Relaxed crystal structures

Mg3Pt (P63/mmc), relaxed in r2SCAN:
{"group": "P6_3/mmc", "cell": {"a": 4.597, "c": 8.273}, "sites": [["Mg", "2b", 0, 0, 0.25], ["Mg", "4f", "1/3", "2/3", 0.5771], ["Pt", "2c", "1/3", "2/3", 0.25]]}

MgPt (P4/mmm), relaxed in r2SCAN:
{"group": "P4/mmm", "cell": {"a": 2.975, "c": 3.492}, "sites": [["Pt", "1a", 0, 0, 0], ["Mg", "1d", 0.5, 0.5, 0.5]]}

Mg2Pt3Al (P4/mmm), relaxed in PBE:
{"group": "P4/mmm", "cell": {"a": 2.948, "c": 10.722}, "sites": [["Al", "1c", 0.5, 0.5, 0], ["Pt", "2g", 0, 0, 0.1491], ["Mg", "2h", 0.5, 0.5, 0.3311], ["Pt", "1b", 0, 0, 0.5]]}

Mg2TiPt3 (P4/mmm), relaxed in r2SCAN:
{"group": "P4/mmm", "cell": {"a": 2.935, "c": 10.776}, "sites": [["Ti", "1c", 0.5, 0.5, 0], ["Pt", "2g", 0, 0, 0.1646], ["Mg", "2h", 0.5, 0.5, 0.3374], ["Pt", "1b", 0, 0, 0.5]]}

Mg2TaPt3 (P4/mmm), relaxed in r2SCAN:
{"group": "P4/mmm", "cell": {"a": 2.901, "c": 11.213}, "sites": [["Ta", "1c", 0.5, 0.5, 0], ["Pt", "2g", 0, 0, 0.1701], ["Mg", "2h", 0.5, 0.5, 0.3405], ["Pt", "1b", 0, 0, 0.5]]}

Mg2IrPt2Al (P4mm), relaxed in r2SCAN:
{"group": "P4mm", "cell": {"a": 2.969, "c": 20.175}, "sites": [["Ir", "1a", 0, 0, 0], ["Al", "1b", 0.5, 0.5, 0.0696], ["Ir", "1a", 0, 0, 0.1491], ["Al", "1b", 0.5, 0.5, 0.2236], ["Pt", "1a", 0, 0, 0.3006], ["Mg", "1b", 0.5, 0.5, 0.3944], ["Pt", "1a", 0, 0, 0.4813], ["Mg", "1b", 0.5, 0.5, 0.5687], ["Pt", "1a", 0, 0, 0.6557], ["Mg", "1b", 0.5, 0.5, 0.7425], ["Pt", "1a", 0, 0, 0.829], ["Mg", "1b", 0.5, 0.5, 0.9141]]}

Mg2VPt3 (P4/mmm), relaxed in r2SCAN:
{"group": "P4/mmm", "cell": {"a": 2.887, "c": 10.914}, "sites": [["V", "1c", 0.5, 0.5, 0], ["Pt", "2g", 0, 0, 0.162], ["Mg", "2h", 0.5, 0.5, 0.3348], ["Pt", "1b", 0, 0, 0.5]]}

Mg2CrPt3 (P4/mmm), relaxed in r2SCAN:
{"group": "P4/mmm", "cell": {"a": 2.889, "c": 10.896}, "sites": [["Cr", "1c", 0.5, 0.5, 0], ["Pt", "2g", 0, 0, 0.1633], ["Mg", "2h", 0.5, 0.5, 0.334], ["Pt", "1b", 0, 0, 0.5]]}

Mg2MnPt3 (P4/mmm), relaxed in r2SCAN:
{"group": "P4/mmm", "cell": {"a": 2.927, "c": 10.681}, "sites": [["Mn", "1c", 0.5, 0.5, 0], ["Pt", "2g", 0, 0, 0.1636], ["Mg", "2h", 0.5, 0.5, 0.3329], ["Pt", "1b", 0, 0, 0.5]]}

Mg2Pt3Al (P4/mmm), relaxed in r2SCAN:
{"group": "P4/mmm", "cell": {"a": 2.932, "c": 10.551}, "sites": [["Al", "1c", 0.5, 0.5, 0], ["Pt", "2g", 0, 0, 0.1497], ["Mg", "2h", 0.5, 0.5, 0.3318], ["Pt", "1b", 0, 0, 0.5]]}
